Relaxed point defects in W2NCl9 (P21/c)

Each is one defect in a periodic cell, named by the atoms that it adds and removes. Nearby atoms may have rearranged, and its site needn't be the most stable one. Unless it was free, the lattice is the bulk crystal's, which may come from another functional.

One N vacancy (Cl72N7W16, net moment 1 μB), relaxed in r2SCAN+rVV10:
95
Lattice="-8.3727 0 8.3905 8.4784 0 8.3785 0 16.7468 0" pbc="T T T"
W 0.746 4.501 1.038
Cl 0.431 15.997 1.045
Cl 0.293 11.74 1.089
Cl -0.123 6.661 1.289
W -0.27 1.762 1.373
Cl -1.454 3.739 1.717
Cl -2.366 13.759 2.423
Cl 1.229 4.586 3.254
Cl 0.677 1.405 3.397
Cl 1.674 13.686 3.558
Cl 1.684 9.58 3.719
Cl -1.689 6.967 4.645
Cl -1.568 3.485 4.946
Cl -0.899 11.767 4.923
Cl -0.949 15.47 5.024
Cl -3.746 9.641 5.135
Cl 4.498 13.747 5.13
Cl -3.973 13.487 5.199
N 4.625 5.041 5.265
Cl 4.528 9.625 5.29
Cl -3.521 0.908 5.392
W 4.572 3.078 5.385
W -3.781 3.181 5.444
W 4.647 6.767 5.386
W -3.835 6.869 5.449
N -3.931 5.139 5.507
Cl 4.57 0.802 5.634
Cl 2.356 3.234 5.947
Cl 2.451 7.047 5.972
Cl 1.935 11.7 6.513
Cl -6.481 11.524 6.628
Cl 1.873 15.475 6.608
Cl -6.492 15.97 6.589
Cl -0.2 9.218 6.892
W -0.268 11.493 7.111
N -0.316 13.452 7.239
W -0.326 15.181 7.186
Cl -0.258 1.237 7.312
Cl -0.238 5.313 7.444
Cl 5.106 3.389 7.588
Cl 5.297 6.986 7.551
Cl -3.112 7.334 7.551
Cl -3.289 3.27 7.679
Cl -2.47 11.473 7.748
Cl 5.992 11.935 7.866
Cl 6.059 15.415 7.878
Cl -2.479 15.508 7.897
Cl 2.589 1.265 8.866
Cl -5.633 5.469 8.854
Cl 2.574 5.25 8.999
Cl -6.416 2.432 9.068
Cl 3.332 9.525 9.102
Cl -5.103 13.396 9.119
Cl 3.3 13.469 9.157
Cl -5.172 9.622 9.253
Cl 0.345 11.435 9.317
N 0.409 3.307 9.535
Cl 0.367 15.516 9.462
W 0.436 1.58 9.585
W 0.378 5.271 9.647
Cl 0.341 7.55 9.829
Cl -1.755 1.259 10.173
Cl -1.825 5.099 10.25
Cl 6.208 0.807 10.338
Cl 6.202 9.494 10.646
Cl -2.288 13.464 10.733
Cl -2.334 9.737 10.833
Cl -4.479 15.941 11.075
W 4.024 9.897 11.235
N 4.072 11.628 11.264
W -4.496 13.653 11.319
W -4.544 9.964 11.408
N -4.564 11.7 11.449
W 3.902 13.581 11.368
Cl 3.614 15.842 11.378
Cl 3.967 7.102 11.53
Cl -4.408 7.174 11.516
Cl -4.345 2.973 11.565
Cl 4.153 3.316 11.593
Cl 1.075 1.291 11.744
Cl 1.017 5.015 11.834
Cl 1.874 9.708 12.01
Cl 1.716 13.266 11.988
Cl -1.574 7.157 13.086
Cl -1.586 3.085 13.182
Cl -0.825 15.584 13.378
Cl -0.849 11.833 13.469
Cl 2.476 2.975 14.282
Cl 2.469 7.328 14.388
W -0.161 15.368 15.528
N 0.012 13.654 15.642
Cl 0.048 4.576 15.679
Cl -0.371 9.386 15.672
W -0.189 11.656 15.652
Cl -0.509 1.442 15.832

O in place of one N atom (Cl72N7OW16, charge +1), loosely relaxed in r2SCAN+rVV10:
96
Lattice="-8.3727 0 8.3905 8.4784 0 8.3786 0 16.7468 0" pbc="T T T"
Cl 0.249 11.558 0.941
Cl 0.331 15.635 1.039
W 0.405 1.493 1.243
O 0.403 3.243 1.237
W 0.363 5.331 1.277
Cl 0.325 7.53 1.376
Cl -1.773 1.276 1.849
Cl -1.806 5.042 1.874
Cl 1.069 1.11 3.352
Cl 0.988 5.023 3.438
Cl 1.665 13.583 3.54
Cl 1.685 9.583 3.69
Cl -1.636 7.116 4.684
Cl -1.611 3.171 4.837
Cl -0.932 11.698 4.921
Cl -1.02 15.589 4.989
Cl -3.935 13.568 5.136
Cl 4.471 13.571 5.125
Cl -3.864 9.606 5.219
Cl 4.536 9.615 5.213
N -3.795 5.099 5.424
N 4.633 5.096 5.414
W -3.786 6.836 5.444
W 4.636 6.832 5.436
W -3.822 3.139 5.461
W 4.598 3.135 5.454
Cl -3.86 0.861 5.579
Cl 4.558 0.857 5.573
Cl 2.388 3.277 6.04
Cl -5.987 7.118 6.039
Cl 2.437 7.109 6.015
Cl -6.036 3.28 6.051
Cl 1.897 11.657 6.513
Cl 1.846 15.513 6.53
Cl -0.269 9.231 6.997
W -0.307 11.509 7.115
W -0.348 15.212 7.135
N -0.338 13.481 7.151
Cl -0.266 1.261 7.363
Cl -0.203 5.187 7.445
Cl -3.124 7.203 7.585
Cl 5.295 7.202 7.582
Cl -3.204 3.319 7.659
Cl 5.209 3.322 7.657
Cl -2.509 11.545 7.746
Cl 5.923 11.554 7.747
Cl -2.491 15.506 7.897
Cl 5.965 15.571 7.923
Cl 2.597 1.24 8.867
Cl -5.84 1.271 8.878
Cl -5.836 5.153 9.034
Cl 2.613 5.198 9.012
Cl -5.128 13.414 9.112
Cl 3.316 13.415 9.114
Cl -5.208 9.527 9.181
Cl 3.23 9.537 9.181
Cl 0.304 11.557 9.321
Cl 0.371 15.488 9.406
W 0.455 1.531 9.635
N 0.445 3.264 9.618
W 0.412 5.232 9.652
Cl 0.373 7.509 9.772
Cl -1.74 1.234 10.237
Cl -1.793 5.083 10.255
Cl -2.345 9.618 10.735
Cl 6.098 9.603 10.727
Cl -2.303 13.45 10.709
Cl 6.148 13.457 10.71
Cl -4.455 15.887 11.178
Cl 3.985 15.884 11.182
W -4.537 9.901 11.326
W 3.894 9.902 11.32
N 3.911 11.634 11.347
W -4.504 13.602 11.307
W 3.94 13.605 11.307
N -4.54 11.633 11.351
Cl -4.438 7.101 11.543
Cl 3.987 7.099 11.546
Cl -4.378 3.17 11.628
Cl 4.053 3.174 11.629
Cl 1.128 1.155 11.777
Cl 1.041 5.046 11.847
Cl 1.738 13.574 11.939
Cl 1.757 9.606 12.092
Cl -1.593 7.133 13.072
Cl -1.572 3.161 13.216
Cl -0.88 11.734 13.324
Cl -0.974 15.55 13.356
Cl 1.942 11.667 14.908
Cl 1.893 15.562 14.945
Cl -0.219 9.236 15.377
W -0.255 11.508 15.507
W -0.306 15.227 15.481
N -0.282 13.507 15.561
Cl -0.203 1.33 15.761
Cl -0.14 5.145 15.865

O in place of one N atom (Cl72N7OW16, charge -1), loosely relaxed in r2SCAN+rVV10:
96
Lattice="-8.3727 0 8.3905 8.4784 0 8.3786 0 16.7468 0" pbc="T T T"
Cl 0.243 11.547 0.956
Cl 0.333 15.591 1.016
W 0.404 1.445 1.268
O 0.387 3.211 1.27
W 0.364 5.226 1.277
Cl 0.343 7.47 1.342
Cl -1.783 1.22 1.878
Cl -1.825 4.978 1.867
Cl -2.324 13.476 2.336
Cl 1.075 1.052 3.391
Cl 0.973 5.115 3.493
Cl 1.661 13.615 3.541
Cl 1.684 9.579 3.686
Cl -1.645 7.132 4.686
Cl -1.61 3.121 4.836
Cl -0.925 11.67 4.906
Cl -1.024 15.596 4.989
Cl -3.936 13.568 5.139
Cl 4.472 13.559 5.13
Cl -3.861 9.624 5.214
Cl 4.542 9.629 5.21
N -3.796 5.09 5.423
N 4.625 5.1 5.418
W -3.787 6.824 5.448
W 4.634 6.835 5.44
W -3.822 3.125 5.459
W 4.593 3.139 5.453
Cl -3.868 0.837 5.583
Cl 4.555 0.847 5.571
Cl 2.378 3.26 6.033
Cl -5.98 7.135 6.048
Cl 2.442 7.135 6.041
Cl 1.898 11.653 6.517
Cl 1.845 15.521 6.523
Cl -0.286 9.229 7.005
W -0.31 11.515 7.114
N -0.334 13.481 7.141
W -0.348 15.214 7.128
Cl -0.268 1.255 7.372
Cl -0.187 5.196 7.439
Cl -3.123 7.188 7.593
Cl 5.305 7.204 7.583
Cl -3.201 3.313 7.658
Cl 5.206 3.305 7.657
Cl -2.515 11.57 7.74
Cl 5.916 11.601 7.74
Cl -2.49 15.5 7.899
Cl 5.955 15.534 7.893
Cl 2.595 1.238 8.872
Cl -5.829 1.256 8.903
Cl -5.821 5.035 9.049
Cl 2.62 5.176 9.027
Cl -5.126 13.413 9.111
Cl 3.318 13.424 9.107
Cl -5.205 9.529 9.178
Cl 3.232 9.531 9.179
Cl 0.294 11.538 9.33
Cl 0.374 15.483 9.402
W 0.455 1.526 9.645
N 0.442 3.259 9.631
W 0.415 5.225 9.655
Cl 0.387 7.512 9.764
Cl -1.739 1.222 10.246
Cl -1.794 5.087 10.249
Cl -2.348 9.607 10.73
Cl 6.096 9.593 10.715
Cl -2.289 13.457 10.717
Cl -4.429 15.883 11.179
Cl 3.987 15.887 11.184
W -4.544 9.897 11.325
W 3.902 9.901 11.32
N -4.544 11.631 11.347
N 3.915 11.635 11.34
W -4.501 13.595 11.309
W 3.941 13.599 11.305
Cl 3.982 7.105 11.549
Cl -4.386 3.156 11.629
Cl 4.056 3.164 11.624
Cl -4.455 7.108 11.553
Cl 1.128 1.137 11.783
Cl 1.032 5.069 11.861
Cl 1.735 13.586 11.932
Cl 1.762 9.605 12.084
Cl -1.599 7.144 13.069
Cl -1.572 3.154 13.22
Cl -0.872 11.675 13.296
Cl -0.972 15.58 13.33
Cl 2.439 3.234 14.425
Cl 1.952 11.672 14.909
Cl 1.9 15.556 14.914
Cl -0.238 9.243 15.4
W -0.254 11.528 15.505
N -0.271 13.511 15.529
W -0.303 15.238 15.46
Cl -0.206 1.291 15.763
Cl -0.132 5.188 15.822

O in place of one N atom (Cl72N7OW16, atomic moments summing to 0.9 μB), loosely relaxed in r2SCAN+rVV10:
96
Lattice="-8.3727 0 8.3905 8.4784 0 8.3786 0 16.7468 0" pbc="T T T"
Cl 0.249 11.565 0.945
Cl 0.335 15.594 1.024
W 0.413 1.45 1.263
O 0.404 3.214 1.256
W 0.365 5.229 1.267
Cl 0.319 7.48 1.343
Cl -1.769 1.227 1.864
Cl -1.822 4.953 1.862
Cl 1.085 1.078 3.389
Cl 0.985 5.132 3.49
Cl 1.664 13.599 3.542
Cl 1.684 9.585 3.698
Cl -1.647 7.128 4.677
Cl -1.613 3.143 4.835
Cl -0.931 11.696 4.918
Cl -1.026 15.587 4.995
Cl -3.936 13.569 5.135
Cl 4.473 13.567 5.126
Cl -3.866 9.622 5.218
Cl 4.542 9.628 5.215
W 4.593 3.141 5.45
N -3.793 5.092 5.419
N 4.633 5.102 5.413
W -3.783 6.828 5.444
W 4.641 6.838 5.44
W -3.819 3.129 5.458
Cl -3.86 0.847 5.582
Cl 4.547 0.855 5.564
Cl -6.028 3.258 6.046
Cl 2.383 3.279 6.032
Cl -5.975 7.127 6.041
Cl 2.448 7.128 6.038
Cl 1.895 11.658 6.513
Cl 1.842 15.509 6.531
Cl -0.271 9.231 6.995
W -0.309 11.509 7.113
W -0.351 15.211 7.135
N -0.342 13.478 7.151
Cl -0.266 1.252 7.366
Cl -0.194 5.185 7.447
Cl 5.208 3.313 7.647
Cl -3.118 7.192 7.586
Cl 5.311 7.202 7.579
Cl -3.198 3.315 7.655
Cl -2.511 11.543 7.744
Cl 5.918 11.589 7.745
Cl -2.491 15.504 7.905
Cl 5.954 15.555 7.903
Cl -5.83 1.248 8.886
Cl 2.596 1.234 8.865
Cl -5.818 5.053 9.036
Cl 2.615 5.195 9.021
Cl -5.128 13.409 9.11
Cl 3.315 13.417 9.109
Cl -5.208 9.526 9.186
Cl 3.23 9.533 9.183
Cl 0.301 11.55 9.32
Cl 0.371 15.483 9.407
W 0.457 1.527 9.638
N 0.447 3.26 9.619
W 0.414 5.229 9.654
Cl 0.373 7.508 9.772
Cl -1.737 1.231 10.239
Cl -1.791 5.079 10.252
Cl -2.349 9.622 10.739
Cl 6.095 9.605 10.725
Cl -2.297 13.438 10.71
Cl 6.148 13.465 10.708
Cl -4.437 15.877 11.174
Cl 3.983 15.883 11.181
W -4.549 9.895 11.33
W 3.9 9.901 11.322
N 3.913 11.637 11.343
W -4.503 13.592 11.307
W 3.94 13.601 11.304
N -4.549 11.631 11.352
Cl 3.984 7.11 11.545
Cl -4.382 3.173 11.63
Cl 4.058 3.161 11.625
Cl -4.447 7.115 11.553
Cl 1.132 1.151 11.776
Cl 1.037 5.044 11.849
Cl 1.737 13.578 11.934
Cl 1.759 9.611 12.089
Cl -1.593 7.144 13.066
Cl -1.574 3.156 13.217
Cl -0.883 11.724 13.309
Cl -0.978 15.578 13.342
Cl 1.946 11.687 14.905
Cl 1.897 15.554 14.919
Cl -0.225 9.258 15.378
W -0.255 11.528 15.505
N -0.28 13.519 15.541
W -0.304 15.245 15.471
Cl -0.207 1.296 15.756
Cl -0.139 5.212 15.805

One interstitial H atom (Cl72HN8W16, charge +1), loosely relaxed in r2SCAN+rVV10:
97
Lattice="-8.3727 0 8.3905 8.4784 0 8.3786 0 16.7468 0" pbc="T T T"
Cl 0.234 11.58 0.927
Cl 0.31 15.5 1.016
W 0.38 1.524 1.291
N 0.362 3.259 1.28
W 0.377 5.223 1.264
Cl 0.397 7.502 1.322
Cl -1.814 1.209 1.904
Cl -1.839 5.16 1.853
Cl 1.071 1.145 3.421
Cl 0.982 5.078 3.467
Cl 1.659 13.607 3.533
Cl 1.681 9.616 3.695
Cl -1.676 7.136 4.735
Cl -1.63 3.16 4.879
Cl -0.945 11.713 4.875
Cl -1.117 15.769 4.991
Cl -3.949 13.566 5.059
Cl 4.473 13.593 5.123
Cl -3.834 9.622 5.182
Cl 4.544 9.647 5.211
H -2.66 0.194 5.278
N 4.627 5.121 5.417
W 4.635 6.854 5.437
Cl -3.886 0.707 5.501
W 4.583 3.154 5.474
W -3.806 3.396 5.505
W -3.806 7.018 5.529
Cl 4.526 0.878 5.605
N -3.843 5.22 5.573
Cl 2.441 7.143 6.046
Cl -5.982 3.042 6.056
Cl 2.377 3.324 6.073
Cl -5.974 7.29 6.152
Cl 1.776 15.598 6.423
Cl 1.882 11.704 6.456
Cl -0.243 9.273 6.999
W -0.312 11.548 7.064
N -0.351 13.538 7.087
W -0.354 15.262 7.166
Cl -0.286 1.296 7.412
Cl -0.22 5.206 7.495
Cl 5.315 7.217 7.576
Cl -3.094 7.426 7.623
Cl -3.203 3.149 7.676
Cl 5.204 3.355 7.67
Cl -2.512 11.582 7.698
Cl 5.904 11.58 7.73
Cl -2.504 15.522 7.905
Cl 5.925 15.524 7.89
Cl -5.85 1.253 8.913
Cl 2.579 1.267 8.863
Cl -5.787 5.127 9.033
Cl 3.31 13.361 9.038
Cl 2.582 5.238 9.077
Cl 3.178 9.495 9.128
Cl -5.124 13.432 9.11
Cl -5.22 9.576 9.184
Cl 0.293 11.654 9.266
Cl 0.402 15.454 9.382
W 0.461 1.556 9.682
N 0.431 3.285 9.682
W 0.382 5.258 9.71
Cl 0.321 7.531 9.824
Cl -1.713 1.189 10.294
Cl -1.829 5.088 10.274
Cl 6.068 9.478 10.679
Cl -2.354 9.641 10.719
Cl -2.3 13.471 10.706
Cl 6.139 13.488 10.66
Cl 3.914 15.858 11.057
W 3.885 9.883 11.233
W 3.931 13.597 11.226
Cl -4.454 15.906 11.188
W -4.548 9.928 11.333
N 3.94 11.606 11.251
W -4.506 13.628 11.305
N -4.542 11.66 11.358
Cl -4.461 7.134 11.554
Cl -4.399 3.179 11.657
Cl 4.083 3.244 11.686
Cl 3.934 7.072 11.651
Cl 1.171 1.146 11.798
Cl 0.997 5.073 11.911
Cl 1.741 13.506 11.882
Cl 1.779 9.628 12.088
Cl -1.599 7.16 13.059
Cl -1.587 3.163 13.235
Cl -0.886 11.724 13.292
Cl -0.979 15.631 13.373
Cl 1.943 11.667 14.895
Cl 1.886 15.547 14.909
Cl -0.251 9.26 15.374
W -0.266 11.54 15.488
N -0.292 13.507 15.519
W -0.31 15.24 15.507
Cl -0.241 1.284 15.79
Cl -0.111 5.132 15.821

One interstitial H atom (Cl72HN8W16, charge -1), loosely relaxed in r2SCAN+rVV10:
97
Lattice="-8.3727 0 8.3905 8.4784 0 8.3786 0 16.7468 0" pbc="T T T"
Cl 0.245 11.55 0.948
Cl 0.313 15.462 1.018
W 0.405 1.493 1.291
N 0.401 3.228 1.278
W 0.381 5.193 1.27
Cl 0.349 7.48 1.346
Cl -1.835 5.08 1.848
Cl -1.791 1.184 1.887
Cl 1.071 1.1 3.432
Cl 0.979 5.074 3.484
Cl 1.645 13.551 3.575
Cl 1.679 9.558 3.705
Cl -1.645 7.115 4.679
Cl -1.611 3.204 4.827
Cl -0.963 11.646 4.921
Cl -1.07 15.568 4.976
Cl -3.975 13.628 5.128
W -3.858 3.167 5.191
Cl -3.871 9.587 5.229
Cl 4.538 9.623 5.224
Cl 4.454 13.517 5.158
Cl -3.842 0.853 5.39
N -3.812 5.072 5.354
W -3.79 6.828 5.43
W 4.575 3.141 5.488
N 4.618 5.103 5.486
W 4.629 6.838 5.497
Cl 4.523 0.852 5.582
Cl -5.98 7.102 6.047
Cl -5.932 3.23 6.119
Cl 2.36 3.276 6.068
Cl 2.435 7.144 6.099
Cl 1.86 11.603 6.526
Cl 1.773 15.605 6.521
Cl -0.346 9.206 7.045
W -0.346 11.485 7.126
N -0.351 13.468 7.137
W -0.404 15.192 7.114
Cl -0.379 1.342 7.401
Cl -0.197 5.183 7.493
H -2.024 2.331 7.601
Cl -3.122 7.175 7.581
Cl 5.306 7.228 7.632
Cl -3.12 3.124 7.714
Cl 5.194 3.274 7.695
Cl -2.55 11.579 7.748
Cl 5.917 11.559 7.743
Cl -2.546 15.48 7.879
Cl 5.93 15.5 7.89
Cl -5.827 1.187 8.919
Cl 2.477 1.267 8.857
Cl -5.773 5.142 9.053
Cl 2.587 5.117 9.076
Cl -5.143 13.416 9.135
Cl 3.285 13.379 9.087
Cl -5.211 9.479 9.193
Cl 3.22 9.549 9.183
Cl 0.257 11.538 9.339
Cl 0.314 15.503 9.39
N 0.357 3.255 9.743
W 0.389 5.237 9.717
W 0.395 1.526 9.753
Cl 0.426 7.518 9.807
Cl -1.8 1.164 10.314
Cl -1.833 5.168 10.281
Cl -2.357 9.568 10.739
Cl 6.088 9.608 10.736
Cl -2.311 13.447 10.74
Cl 6.12 13.47 10.714
Cl 3.926 15.884 11.099
Cl -4.476 15.854 11.237
W -4.553 9.869 11.334
W 3.89 9.903 11.326
N -4.553 11.603 11.348
W -4.522 13.569 11.336
W 3.907 13.604 11.291
Cl 4.004 3.159 11.429
N 3.892 11.634 11.354
Cl 3.973 7.11 11.531
Cl -4.464 7.085 11.609
Cl -4.397 3.196 11.664
Cl 1.11 1.129 11.856
Cl 1 5.073 11.927
Cl 1.7 13.575 11.918
Cl 1.753 9.599 12.101
Cl -1.606 7.134 13.117
Cl -1.591 3.158 13.247
Cl -0.878 11.662 13.297
Cl -0.99 15.602 13.373
Cl 1.956 11.656 14.908
Cl 1.888 15.537 14.903
Cl -0.217 9.229 15.398
W -0.253 11.515 15.501
N -0.283 13.482 15.519
W -0.303 15.214 15.509
Cl -0.211 1.257 15.781
Cl -0.105 5.13 15.82

One interstitial H atom (Cl72HN8W16, atomic moments summing to 1 μB), loosely relaxed in r2SCAN+rVV10:
97
Lattice="-8.3727 0 8.3905 8.4784 0 8.3786 0 16.7468 0" pbc="T T T"
Cl 0.236 11.576 0.924
Cl 0.305 15.483 1.016
W 0.381 1.523 1.291
N 0.364 3.257 1.278
W 0.377 5.224 1.266
Cl 0.396 7.508 1.327
Cl -1.809 1.197 1.894
Cl -1.834 5.165 1.852
Cl 1.068 1.143 3.424
Cl 0.976 5.077 3.471
Cl 1.657 13.61 3.536
Cl 1.681 9.615 3.7
Cl -1.658 7.189 4.719
Cl -1.622 3.129 4.875
Cl -0.945 11.701 4.876
Cl -1.106 15.753 4.992
Cl -3.949 13.563 5.065
Cl 4.471 13.594 5.126
Cl 4.54 9.649 5.213
Cl -3.841 9.669 5.174
H -2.712 0.198 5.285
N 4.628 5.124 5.415
W 4.635 6.857 5.437
Cl -3.922 0.69 5.515
W 4.585 3.157 5.474
W -3.804 3.419 5.497
W -3.787 7.03 5.532
Cl 4.529 0.878 5.608
N -3.821 5.231 5.554
Cl 2.441 7.143 6.045
Cl -5.993 3.064 6.059
Cl 2.38 3.322 6.071
Cl -5.964 7.316 6.156
Cl 1.788 15.594 6.429
Cl 1.884 11.708 6.459
Cl -0.244 9.276 7.007
W -0.315 11.545 7.067
N -0.347 13.535 7.086
W -0.352 15.26 7.16
Cl -0.285 1.284 7.422
Cl -0.223 5.199 7.499
Cl 5.314 7.216 7.576
Cl -3.205 3.158 7.712
Cl 5.203 3.359 7.67
Cl -3.068 7.408 7.665
Cl -2.515 11.588 7.702
Cl 5.904 11.576 7.724
Cl -2.5 15.517 7.907
Cl 5.92 15.516 7.888
Cl -5.857 1.238 8.912
Cl 2.586 1.264 8.867
Cl -5.792 5.138 9.039
Cl 3.309 13.362 9.031
Cl 2.583 5.233 9.077
Cl 3.18 9.492 9.125
Cl -5.126 13.435 9.11
Cl -5.22 9.577 9.188
Cl 0.293 11.649 9.271
Cl 0.407 15.445 9.38
W 0.465 1.55 9.686
N 0.433 3.278 9.688
W 0.382 5.253 9.708
Cl 0.321 7.533 9.813
Cl -1.708 1.176 10.307
Cl -1.826 5.087 10.277
Cl 6.073 9.517 10.655
Cl -2.356 9.644 10.724
Cl -2.302 13.474 10.709
Cl 6.143 13.467 10.659
Cl 3.924 15.841 11.059
W 3.886 9.867 11.244
W 3.929 13.57 11.227
Cl -4.457 15.904 11.192
W -4.55 9.927 11.329
N 3.931 11.6 11.257
W -4.509 13.626 11.307
N -4.545 11.662 11.357
Cl 4.079 3.234 11.641
Cl -4.461 7.14 11.554
Cl 3.93 7.131 11.615
Cl -4.393 3.178 11.656
Cl 1.179 1.133 11.797
Cl 1.003 5.089 11.905
Cl 1.734 13.504 11.883
Cl 1.759 9.646 12.066
Cl -1.601 7.166 13.059
Cl -1.585 3.164 13.238
Cl -0.887 11.716 13.288
Cl -0.981 15.63 13.374
Cl 1.941 11.666 14.892
Cl 1.88 15.534 14.909
Cl -0.25 9.258 15.376
W -0.266 11.536 15.485
N -0.297 13.502 15.517
W -0.312 15.236 15.51
Cl -0.239 1.27 15.785
Cl -0.105 5.138 15.821

One interstitial Be atom (BeCl72N8W16, charge +2), loosely relaxed in r2SCAN+rVV10:
97
Lattice="-8.3727 0 8.3905 8.4784 0 8.3786 0 16.7468 0" pbc="T T T"
Cl 0.273 11.514 0.979
Cl 0.435 15.484 1.009
W 0.601 1.446 1.23
N 0.715 3.164 1.219
W 0.533 5.184 1.281
Cl 0.35 7.425 1.416
Cl -1.564 1.325 1.811
Cl -1.649 4.834 1.867
Cl 1.349 1.009 3.319
Cl 1.1 4.994 3.481
Cl 1.668 13.64 3.576
Cl 1.638 9.55 3.763
Cl -1.666 3.023 4.729
Cl -1.55 7.089 4.704
Cl -1.085 11.815 4.907
Cl -1.177 15.811 4.977
W -3.897 3.181 5.144
Cl -3.976 13.596 5.064
Cl -4.116 0.911 5.22
Cl -3.849 9.51 5.225
Cl 4.473 13.402 5.201
Cl 4.512 9.637 5.257
W 4.6 3.183 5.533
N -3.645 5.03 5.515
N 4.63 5.138 5.546
W -3.681 6.797 5.48
W 4.645 6.875 5.548
Cl 4.535 0.903 5.637
Cl 2.386 3.314 6.121
Cl -5.882 6.984 6.056
Cl 2.45 7.172 6.142
Cl 1.692 11.962 6.475
Cl -6.512 11.662 6.562
Cl 1.703 15.487 6.567
Cl -0.297 9.379 6.955
W -0.47 11.625 7.09
N -0.64 13.68 7.14
W -0.48 15.389 7.087
Cl -0.264 1.394 7.32
Cl -0.257 5.21 7.419
Cl -3.159 2.972 7.605
Cl -3.043 7.294 7.588
Cl 5.238 3.311 7.734
Cl 5.35 7.248 7.673
Cl -2.648 11.575 7.738
Cl 5.948 11.394 7.782
Cl -2.801 16.017 7.818
Cl 6.047 15.664 7.951
Be -3.313 1.2 8.53
Cl -5.382 0.933 8.843
Cl 2.545 1.278 8.928
Cl -5.648 5.24 9.05
Cl 2.528 5.252 8.992
Cl 3.296 13.278 9.049
Cl -5.261 9.43 9.238
Cl 3.188 9.477 9.199
Cl -5.105 13.469 9.182
Cl 0.187 11.715 9.269
Cl 0.056 15.627 9.399
W 0.42 1.608 9.579
N 0.396 3.322 9.598
W 0.336 5.355 9.619
Cl 0.301 7.602 9.698
Cl -2.026 1.425 10.138
Cl -1.851 5.141 10.211
Cl 6.102 13.406 10.645
Cl 6.074 9.539 10.74
Cl -2.396 9.6 10.767
Cl -2.296 13.314 10.762
Cl 3.93 15.821 11.016
W 3.9 13.541 11.238
W 3.886 9.84 11.321
Cl 3.998 3.421 11.402
W -4.597 9.85 11.373
N -4.605 11.583 11.374
N 3.875 11.568 11.351
W -4.491 13.541 11.382
Cl -4.275 15.813 11.383
Cl 4.087 6.954 11.594
Cl -4.382 3.273 11.719
Cl -4.457 7.089 11.658
Cl 0.802 1.183 11.762
Cl 0.953 5.147 11.809
Cl 1.7 13.54 11.86
Cl 1.783 9.449 12.135
Cl -1.601 7.152 13.135
Cl -1.574 3.211 13.278
Cl -0.853 11.629 13.359
Cl -0.977 15.49 13.397
Cl 2.484 3.405 14.357
Cl 1.938 15.308 14.873
Cl -0.103 9.165 15.423
W -0.23 11.432 15.546
W -0.252 15.142 15.514
N -0.327 13.422 15.597
Cl 0.164 1.254 15.717
Cl -0.015 5.101 15.864

One interstitial Be atom (BeCl72N8W16), loosely relaxed in r2SCAN+rVV10:
97
Lattice="-8.3727 0 8.3905 8.4784 0 8.3786 0 16.7468 0" pbc="T T T"
Cl 0.21 11.609 0.948
Cl 0.231 15.497 1.002
W 0.45 1.487 1.228
N 0.555 3.242 1.218
W 0.425 5.154 1.304
Cl 0.597 7.446 1.293
Cl -1.764 1.353 1.846
Cl -1.736 5.113 1.858
Cl 1.09 1.054 3.358
Cl 1.15 5.077 3.446
Cl 1.663 13.618 3.555
Cl 1.668 9.646 3.711
Cl -1.645 7.069 4.717
Cl -0.905 11.7 4.921
Cl -1.622 3.262 5.05
Cl -1.024 15.564 5.001
Cl -3.946 13.496 5.128
Cl 4.47 13.657 5.141
Cl -3.835 9.633 5.171
N 4.642 5.11 5.321
Cl 4.516 9.626 5.264
Cl 4.61 0.887 5.386
W 4.668 3.193 5.41
W 4.627 6.863 5.425
W -3.861 3.222 5.485
W -3.781 6.889 5.536
Cl -3.825 0.918 5.603
N -3.81 5.135 5.646
Cl 2.421 3.23 5.801
Cl 2.438 7.099 6.078
Cl -5.964 7.239 6.118
Cl -6.007 3.256 6.207
Cl 1.937 11.643 6.523
Cl 1.863 15.59 6.501
Cl -0.226 9.228 6.969
W -0.27 11.503 7.112
N -0.27 13.474 7.15
W -0.311 15.204 7.128
Cl -0.31 1.243 7.415
Cl -0.371 5.167 7.453
Cl 5.242 3.277 7.578
Cl 5.307 7.12 7.589
Cl -3.066 7.464 7.608
Cl -2.471 11.555 7.745
Cl 5.872 11.564 7.752
Cl 5.889 15.585 7.828
Cl -2.444 15.448 7.922
Cl -3.196 3.073 7.993
Cl -5.83 1.053 8.821
Cl 2.537 1.408 8.904
Cl 2.511 5.117 9.006
Cl -5.434 5.216 9.012
Cl -5.118 13.382 9.126
Cl 3.304 13.443 9.101
Cl 3.205 9.438 9.156
Cl -5.197 9.65 9.206
Cl 0.323 11.524 9.325
Cl 0.464 15.494 9.392
Be -3.805 4.154 9.619
W 0.356 5.179 9.599
W 0.381 1.51 9.687
N 0.22 3.257 9.682
Cl 0.24 7.469 9.745
Cl -2.148 5.269 10.211
Cl -1.735 0.977 10.341
Cl 6.083 9.519 10.672
Cl -2.294 13.487 10.735
Cl 6.134 13.459 10.705
Cl -2.356 9.649 10.781
Cl -4.48 15.909 11.131
Cl 3.968 15.865 11.217
Cl -4.38 3.086 11.294
W 3.897 9.873 11.278
N 3.906 11.602 11.281
W -4.504 13.644 11.321
W 3.928 13.584 11.299
W -4.554 9.949 11.363
N -4.535 11.678 11.41
Cl 3.971 7.02 11.629
Cl -4.509 7.2 11.575
Cl 4.05 3.279 11.693
Cl 1.143 1.186 11.806
Cl 0.789 5.097 11.842
Cl 1.728 13.528 11.93
Cl 1.768 9.568 12.069
Cl -1.579 3.192 13.017
Cl -1.615 7.216 13.068
Cl -0.915 11.673 13.313
Cl -0.969 15.601 13.323
Cl 1.905 11.668 14.91
Cl 1.863 15.494 14.909
Cl -0.266 9.246 15.44
W -0.299 11.524 15.513
N -0.349 13.499 15.513
W -0.344 15.228 15.472
Cl -0.205 1.296 15.729
Cl 0.121 5.168 15.827
